Relaxed structures: SrAuSn2

Films of SrAuSn2 with (001) faces were cut to different thicknesses. Each has the bulk's composition, and bare surfaces. The in-plane lattice was held at the bulk's, and all atoms relaxed.

The (001) surface of SrAuSn2 (Cmcm), 4.6 Å film, relaxed in r2SCAN (VASP):
8
Lattice="10.3993 -0.0338 0 -1.0496 4.5867 0 0 0 15.325" pbc="T T F"
Sn 0.123 2.442 6.404
Sn 4.705 1.077 6.454
Sr 7.384 4.103 6.566
Au 2.696 3.03 6.992
Au 6.653 1.523 8.333
Sr 1.965 0.45 8.759
Sn 9.227 2.111 8.921
Sn 4.645 3.476 8.871

The (001) surface of SrAuSn2 (Cmcm), 4.6 Å film, relaxed in PBEsol (GPAW):
8
Lattice="10.3286 0 0 -1.0279 4.4918 0 0 0 15.325" pbc="T T F"
Sn 0.131 2.393 6.373
Sn 4.663 1.067 6.461
Sr 7.377 4.052 6.583
Au 2.683 2.977 6.993
Au 6.618 1.514 8.332
Sr 1.924 0.44 8.742
Sn 4.638 3.425 8.864
Sn 9.17 2.098 8.952

The (001) surface of SrAuSn2 (Cmcm), 7.0 Å film, relaxed in r2SCAN (VASP):
12
Lattice="10.3993 -0.0338 0 -1.0496 4.5867 0 0 0 17.6499" pbc="T T F"
Sn 0.132 2.444 6.21
Sn 4.806 1.1 6.563
Sr 7.394 4.105 6.686
Au 2.677 3.026 6.883
Sr 1.994 0.456 8.825
Au 6.681 1.529 8.825
Sn 9.369 2.144 8.825
Sn 4.599 3.466 8.825
Au 2.677 3.026 10.767
Sr 7.394 4.105 10.964
Sn 4.806 1.1 11.087
Sn 0.132 2.444 11.44

The (001) surface of SrAuSn2 (Cmcm), 7.0 Å film, relaxed in PBEsol (GPAW):
12
Lattice="10.3286 0 0 -1.0279 4.4918 0 0 0 17.6499" pbc="T T F"
Sn 0.137 2.395 6.214
Sn 4.788 1.096 6.541
Sr 7.343 4.044 6.71
Au 2.678 2.976 6.848
Sr 2 0.458 8.825
Au 6.635 1.518 8.825
Sn 9.318 2.132 8.825
Sn 4.552 3.405 8.825
Au 2.678 2.976 10.801
Sr 7.343 4.044 10.94
Sn 4.788 1.096 11.109
Sn 0.137 2.395 11.436

The (001) surface of SrAuSn2 (Cmcm), 9.3 Å film, relaxed in r2SCAN (VASP):
16
Lattice="10.3993 -0.0338 0 -1.0496 4.5867 0 0 0 19.9749" pbc="T T F"
Sn 0.018 2.418 6.219
Sn 4.806 1.1 6.464
Sr 7.158 4.051 6.659
Au 2.561 2.999 6.801
Sr 2.03 0.464 8.842
Sn 9.18 2.101 8.759
Sn 4.411 3.423 8.751
Au 6.492 1.486 8.855
Au 2.858 3.067 11.12
Sr 7.32 4.088 11.133
Sn 4.939 1.13 11.224
Sn 0.169 2.452 11.216
Au 6.789 1.553 13.174
Sr 2.192 0.502 13.316
Sn 4.544 3.453 13.511
Sn 9.331 2.135 13.756

The (001) surface of SrAuSn2 (Cmcm), 9.3 Å film, relaxed in PBEsol (GPAW):
16
Lattice="10.3286 0 0 -1.0279 4.4918 0 0 0 19.9749" pbc="T T F"
Sn 0.039 2.372 6.223
Sn 4.77 1.092 6.477
Sr 7.114 3.991 6.68
Au 2.573 2.952 6.805
Au 6.479 1.482 8.842
Sn 9.14 2.092 8.762
Sn 4.391 3.368 8.781
Sr 2.021 0.462 8.859
Au 2.822 3.009 11.133
Sr 7.28 4.029 11.116
Sn 4.91 1.123 11.194
Sn 0.16 2.4 11.213
Au 6.728 1.54 13.17
Sr 2.187 0.5 13.294
Sn 4.531 3.4 13.498
Sn 9.262 2.119 13.752
